Relaxed structures from a DFT study of these cases:
- tetrakis(dimethylamido)hafnium adsorbed on a full inhibitor layer of butylamine (bound by BuNH2 → C4H11N*; 1.7 per nm²) on amorphous Si3N4 with 4.3 NH2 and 4.3 NH per nm²
- the reaction N-H* + Hf(NMe2)4 → N-Hf(NMe2)3* + HNMe2 (Hf(NMe2)4 = tetrakis(dimethylamido)hafnium) at a full inhibitor layer of butylamine (bound by BuNH2 → C4H11N*; 1.7 per nm²) on amorphous Si3N4 with 4.3 NH2 and 4.3 NH per nm²
- the reaction [C4H10N]H* + Hf(NMe2)4 → [C4H10N]Hf(NMe2)3* + HNMe2 (Hf(NMe2)4 = tetrakis(dimethylamido)hafnium) at a full inhibitor layer of butylamine (bound by BuNH2 → C4H11N*; 1.7 per nm²) on amorphous Si3N4 with 4.3 NH2 and 4.3 NH per nm²
- tetrakis(dimethylamido)hafnium adsorbed on a full inhibitor layer of butylamine (bound by BuNH2 → C4H11N*; 1.7 per nm²), less one molecule per cell, on amorphous Si3N4 with 4.3 NH2 and 4.3 NH per nm²
- the reaction N-H* + Hf(NMe2)4 → N-Hf(NMe2)3* + HNMe2 (Hf(NMe2)4 = tetrakis(dimethylamido)hafnium) at a full inhibitor layer of butylamine (bound by BuNH2 → C4H11N*; 1.7 per nm²), less one molecule per cell, on amorphous Si3N4 with 4.3 NH2 and 4.3 NH per nm²
- the reaction [C4H10N]H* + Hf(NMe2)4 → [C4H10N]Hf(NMe2)3* + HNMe2 (Hf(NMe2)4 = tetrakis(dimethylamido)hafnium) at a full inhibitor layer of butylamine (bound by BuNH2 → C4H11N*; 1.7 per nm²), less one molecule per cell, on amorphous Si3N4 with 4.3 NH2 and 4.3 NH per nm²

They can include metastable forms and reference structures, such as a clean host or a free molecule. Learned potentials proposed many of the starting structures, and made any amorphous part.

A slab (C4H39N47Si31), relaxed in r2SCAN+rVV10 with the first 39 atoms held:
121
Lattice="10.7284 0 0 0.5929 10.8538 0 0 0 25" pbc="T T F"
H 2.188 4.547 6
H 5.754 2.33 6.18
H 10.494 4.261 6.169
H 3.997 7.335 6.398
H 6.981 8.052 6.418
H 3.483 2.948 6.589
H 6.258 10.457 6.727
H 5.228 4.859 6.786
Si 1.007 4.577 6.898
H 1.956 8.568 7.009
H 10.335 1.802 7.179
N 3.734 6.919 7.282
Si 5.192 1.868 7.478
N 3.711 2.662 7.536
N 8.811 6.255 7.483
H 2.967 10.382 7.474
N 5.474 0.144 7.553
H 8.732 0.884 7.606
H 11.187 8.916 7.608
N 0.959 6.191 7.706
Si 7.428 7.49 7.714
N 8.138 0.096 7.828
Si 4.791 5.75 7.882
Si 2.231 7.385 7.867
N 10.335 8.554 8.019
N 1.193 3.546 8.275
Si 10.277 6.88 8.401
N 3.258 10.443 8.433
Si 10.619 2.415 8.501
N 6.178 6.616 8.522
Si 6.697 0.455 8.707
N 6.376 2.136 8.839
Si 2.889 3.427 8.774
Si 9.291 9.658 8.783
Si 8.696 4.95 8.914
N 7.897 8.588 8.904
N 9.094 3.269 8.985
N 3.942 4.813 9.137
N 2.371 7.853 9.543
Si 2.195 0.776 9.611
N 0.478 1.082 9.577
Si 3.5 9.246 9.629
Si 7.55 2.991 9.773
N 9.806 5.956 9.778
N 7.274 4.704 9.919
N 3.05 2.228 10.006
N 5.028 8.685 10.063
Si 6.721 8.964 10.11
Si 6.469 6.224 10.224
N 7.023 10.667 10.293
N 9.587 10.438 10.4
Si 3.941 5.059 10.848
N 3.27 10.514 10.822
Si 10.524 0.107 10.969
Si 1.935 7.044 11.136
N 8.084 2.144 11.2
N 5.046 6.255 11.222
N 7.084 7.629 11.16
Si 7.733 0.404 11.264
N 2.321 5.307 11.311
Si 10.006 5.672 11.434
Si 4.737 7.903 11.643
Si 3.604 2.387 11.655
N 4.562 3.753 11.734
N 10.548 4.035 11.732
H 5.567 3.667 11.764
N 11.082 6.949 11.846
N 0.833 9.521 11.784
Si 9.537 2.659 12.167
N 3.051 7.957 12.159
N 10.538 1.245 12.302
Si 4.157 10.572 12.289
N 4.521 1.12 12.38
Si 1.428 4.203 12.379
N 8.601 5.785 12.388
N 2.188 2.65 12.607
H 6.156 9.496 12.648
Si 7.883 7.308 12.697
Si 10.522 8.404 12.693
N 5.18 9.221 12.737
N 7.25 0.245 12.929
Si 2.059 9.213 12.951
H 8.49 5.082 13.107
N 8.924 8.55 13.066
Si 1.274 1.33 13.314
H 8.164 10.163 13.286
Si 5.892 1.153 13.408
N 2.836 10.695 13.403
N 8.991 3.066 13.776
H 6.117 6.186 13.755
H 5.422 3.374 13.904
H 7.081 3.104 14.004
N 1.265 4.793 14.01
N 6.774 6.924 13.977
N 0.918 8.596 14.048
N 6.149 2.687 14.051
H 0.939 5.751 14.069
H 9.674 3.655 14.245
H 8.864 2.236 14.344
H 6.267 7.667 14.431
H 2.109 4.707 14.564
H 5.514 10.141 14.633
H 1.057 7.942 14.801
N 5.259 0.215 14.925
N 1.006 1.733 14.955
H 7.766 9.263 15.05
H 4.426 0.718 15.234
H 0.731 2.678 15.178
H 0.554 1.055 15.55
H 7.017 0.871 15.877
H 9.505 7.765 15.906
C 6.266 0.096 16.039
C 7.485 9.571 16.062
H 6.754 8.841 16.431
H 9.483 10.202 16.481
C 9.331 8.104 16.929
C 8.749 9.511 16.911
H 5.762 0.324 16.98
H 8.642 7.399 17.4
H 10.276 8.073 17.475
H 8.544 9.858 17.93

A slab (C12H63HfN51Si31), relaxed in r2SCAN+rVV10 with the first 39 atoms held:
158
Lattice="10.7284 0 0 0.5929 10.8538 0 0 0 30" pbc="T T F"
H 2.188 4.547 6
H 5.754 2.33 6.18
H 10.494 4.261 6.169
H 3.997 7.335 6.398
H 6.981 8.052 6.417
H 3.483 2.948 6.589
H 6.258 10.457 6.727
H 5.228 4.859 6.786
Si 1.007 4.577 6.898
H 1.956 8.568 7.009
H 10.335 1.802 7.178
N 3.734 6.919 7.282
Si 5.192 1.868 7.478
N 3.711 2.662 7.536
N 8.811 6.255 7.483
H 2.967 10.382 7.474
N 5.474 0.144 7.553
H 8.732 0.884 7.606
H 11.187 8.916 7.608
N 0.959 6.191 7.706
Si 7.428 7.49 7.714
N 8.138 0.096 7.828
Si 4.791 5.75 7.882
Si 2.231 7.385 7.867
N 10.335 8.554 8.019
N 1.193 3.546 8.275
Si 10.277 6.88 8.401
N 3.258 10.443 8.433
Si 10.619 2.415 8.501
N 6.178 6.616 8.522
Si 6.697 0.455 8.707
N 6.376 2.136 8.839
Si 2.889 3.427 8.774
Si 9.291 9.658 8.783
Si 8.696 4.95 8.914
N 7.897 8.588 8.904
N 9.094 3.269 8.985
N 3.942 4.813 9.137
N 2.371 7.853 9.543
Si 2.201 0.775 9.617
N 0.482 1.079 9.571
Si 3.503 9.25 9.633
Si 7.551 2.991 9.767
N 9.804 5.957 9.774
N 7.272 4.704 9.917
N 3.06 2.225 10.009
N 5.028 8.679 10.055
Si 6.719 8.968 10.11
Si 6.467 6.225 10.222
N 7.013 10.67 10.289
N 9.576 10.441 10.397
Si 3.946 5.053 10.85
N 3.283 10.519 10.835
Si 10.514 0.108 10.954
Si 1.943 7.042 11.132
N 8.076 2.15 11.196
N 5.046 6.255 11.225
N 7.079 7.629 11.16
Si 7.718 0.408 11.266
N 2.33 5.304 11.317
Si 10.009 5.67 11.425
H 5.574 3.608 11.601
Si 4.74 7.909 11.64
Si 3.61 2.376 11.668
N 4.58 3.744 11.738
N 10.548 4.033 11.712
N 11.087 6.946 11.83
N 0.833 9.528 11.775
Si 9.53 2.662 12.151
N 3.053 7.959 12.156
N 10.525 1.251 12.276
Si 4.162 10.578 12.32
N 4.52 1.125 12.443
Si 1.423 4.199 12.366
N 8.604 5.779 12.38
N 2.183 2.65 12.601
Si 7.89 7.304 12.687
Si 10.531 8.397 12.677
N 5.177 9.22 12.735
H 6.154 9.5 12.675
N 7.241 0.235 12.917
Si 2.056 9.218 12.94
N 8.938 8.535 13.047
H 8.464 5.071 13.086
Si 1.233 1.327 13.3
H 8.168 10.168 13.278
N 2.815 10.708 13.415
Si 5.884 1.111 13.504
H 5.588 3.4 13.622
H 6.053 6.285 13.745
N 9.021 3.052 13.779
H 7.185 3.023 13.949
N 6.208 2.704 14.027
N 1.225 4.817 13.99
H 0.82 5.748 13.996
N 6.795 6.932 13.987
N 0.928 8.578 14.034
H 9.645 3.735 14.199
H 9.068 2.224 14.367
H 2.091 4.863 14.513
H 6.384 7.705 14.487
H 1.085 7.891 14.754
H 5.792 10.122 14.789
N 0.776 1.716 14.909
H 3.351 2.847 14.967
H 8.021 9.13 14.983
N 5.481 0.214 15.058
H 0.662 2.714 15.054
H 3.632 9.27 15.289
H 4.11 4.401 15.367
H 7.493 0.786 15.471
H 4.632 7.829 15.542
H 1.428 1.369 15.609
H 5.527 2.651 15.749
C 3.731 3.46 15.787
C 6.738 0.102 15.87
H 9.72 7.56 15.908
C 3.997 8.572 16.048
C 7.899 9.557 15.984
H 9.98 10.058 15.983
H 3.123 8.028 16.441
N 4.81 2.751 16.5
H 2.907 3.684 16.462
H 7.199 8.926 16.538
C 9.274 9.536 16.638
H 1.947 9.973 16.749
H 6.565 0.492 16.897
C 9.752 8.106 16.853
Hf 4.289 0.454 17.094
H 5.698 4.59 17.076
N 4.701 9.268 17.107
H 10.775 8.079 17.236
H 0.27 0.385 17.291
N 2.316 0.86 17.467
C 5.405 3.632 17.518
C 1.819 10.748 17.503
H 9.11 7.579 17.565
H 9.255 10.074 17.595
H 1.158 2.619 17.746
H 5.818 7.56 17.658
H 6.287 3.161 17.948
C 5.163 8.325 18.103
C 1.951 2.034 18.238
H 4.692 3.821 18.322
H 2.81 2.692 18.397
H 1.739 10.268 18.492
H 7.167 1.15 18.634
H 4.321 7.791 18.569
N 5.135 0.644 18.937
H 5.725 8.834 18.887
H 1.574 1.752 19.232
C 6.467 0.907 19.435
H 3.254 0.077 19.718
H 6.872 0.036 19.972
C 4.25 0.361 20.06
H 6.47 1.75 20.142
H 4.152 1.232 20.725
H 5.234 10.385 20.666

A slab (C10H56HfN50Si31), relaxed in r2SCAN+rVV10 with the first 39 atoms held:
148
Lattice="10.7284 0 0 0.5929 10.8538 0 0 0 30" pbc="T T F"
H 2.188 4.547 6
H 5.754 2.33 6.18
H 10.494 4.261 6.169
H 3.997 7.335 6.398
H 6.981 8.052 6.417
H 3.483 2.948 6.589
H 6.258 10.457 6.727
H 5.228 4.859 6.786
Si 1.007 4.577 6.898
H 1.956 8.568 7.009
H 10.335 1.802 7.178
N 3.734 6.919 7.282
Si 5.192 1.868 7.478
N 3.711 2.662 7.536
N 8.811 6.255 7.483
H 2.967 10.382 7.474
N 5.474 0.144 7.553
H 8.732 0.884 7.606
H 11.187 8.916 7.608
N 0.959 6.191 7.706
Si 7.428 7.49 7.714
N 8.138 0.096 7.828
Si 4.791 5.75 7.882
Si 2.231 7.385 7.867
N 10.335 8.554 8.019
N 1.193 3.546 8.275
Si 10.277 6.88 8.401
N 3.258 10.443 8.433
Si 10.619 2.415 8.501
N 6.178 6.616 8.522
Si 6.697 0.455 8.707
N 6.376 2.136 8.839
Si 2.889 3.427 8.774
Si 9.291 9.658 8.783
Si 8.696 4.95 8.914
N 7.897 8.588 8.904
N 9.094 3.269 8.985
N 3.942 4.813 9.137
N 2.371 7.853 9.543
Si 2.209 0.778 9.622
N 0.488 1.082 9.572
Si 3.502 9.251 9.636
Si 7.546 2.997 9.764
N 9.801 5.958 9.778
N 7.274 4.708 9.92
N 3.065 2.229 10.02
N 5.026 8.678 10.06
Si 6.717 8.966 10.107
Si 6.464 6.225 10.223
N 7.01 10.669 10.282
N 9.58 10.445 10.385
N 3.296 10.522 10.84
Si 10.515 0.113 10.946
Si 3.943 5.045 10.852
Si 1.938 7.036 11.13
Si 7.722 0.42 11.237
N 8.073 2.159 11.188
N 5.042 6.249 11.222
N 7.074 7.63 11.162
N 2.323 5.298 11.314
Si 10.003 5.675 11.433
Si 4.738 7.9 11.639
Si 3.614 2.367 11.691
H 5.574 3.641 11.726
N 10.542 4.038 11.724
N 4.568 3.743 11.753
N 11.082 6.952 11.831
N 0.831 9.531 11.765
Si 9.52 2.666 12.153
N 3.048 7.95 12.16
N 10.512 1.252 12.27
Si 4.164 10.57 12.337
Si 1.422 4.189 12.37
N 8.605 5.794 12.402
N 4.525 1.114 12.487
N 2.174 2.632 12.613
H 6.153 9.502 12.631
Si 7.878 7.316 12.697
Si 10.512 8.41 12.662
N 5.183 9.209 12.744
N 7.26 0.244 12.871
Si 2.047 9.209 12.937
N 8.919 8.559 13.045
H 8.463 5.066 13.088
H 8.187 10.168 13.228
Si 1.22 1.305 13.293
N 2.812 10.69 13.418
Si 5.926 1.113 13.51
N 9.008 3.077 13.775
H 5.468 3.361 13.792
H 6.197 6.146 13.823
N 1.259 4.805 13.997
H 0.915 5.76 14.017
N 6.776 6.96 14.001
N 0.895 8.586 14.024
N 6.146 2.683 14.12
H 7.088 3.078 14.082
H 9.665 3.725 14.202
H 6.153 7.701 14.294
H 8.963 2.26 14.375
H 2.129 4.779 14.517
H 1.019 7.886 14.737
H 6.261 9.984 14.699
N 0.741 1.588 14.918
H 7.899 0.473 15.018
N 5.779 0.086 15.056
H 0.52 2.552 15.134
H 3.107 8.106 15.439
H 8.18 8.926 15.406
H 1.473 1.276 15.551
C 7.149 0.136 15.733
H 2.578 3.193 16.048
H 2.589 9.698 15.979
H 4.275 2.734 16.058
H 10.265 9.992 16.139
C 8.158 9.63 16.247
C 3.037 8.759 16.318
H 4.984 7.002 16.423
H 7.11 0.882 16.532
H 9.951 7.561 16.607
C 3.357 2.729 16.665
Hf 5.037 10.834 16.848
N 4.359 8.958 16.894
C 9.539 9.662 16.889
N 2.995 1.373 17.045
H 2.351 8.293 17.039
H 7.427 9.252 16.976
C 4.955 7.692 17.276
C 9.932 8.291 17.42
H 3.525 3.369 17.544
H 0.973 1.742 17.577
H 5.981 7.818 17.621
H 9.555 10.401 17.701
H 10.918 8.309 17.888
C 1.894 1.308 17.988
H 5.573 2.344 18.128
H 4.378 7.212 18.079
H 1.675 0.267 18.244
H 9.216 7.934 18.166
N 5.544 0.269 18.516
C 5.933 1.621 18.866
H 7.028 1.721 18.906
H 2.133 1.843 18.919
H 6.319 9.155 19.233
C 6.661 10.164 19.464
H 7.761 10.157 19.467
H 5.536 1.922 19.846
H 6.331 10.397 20.487
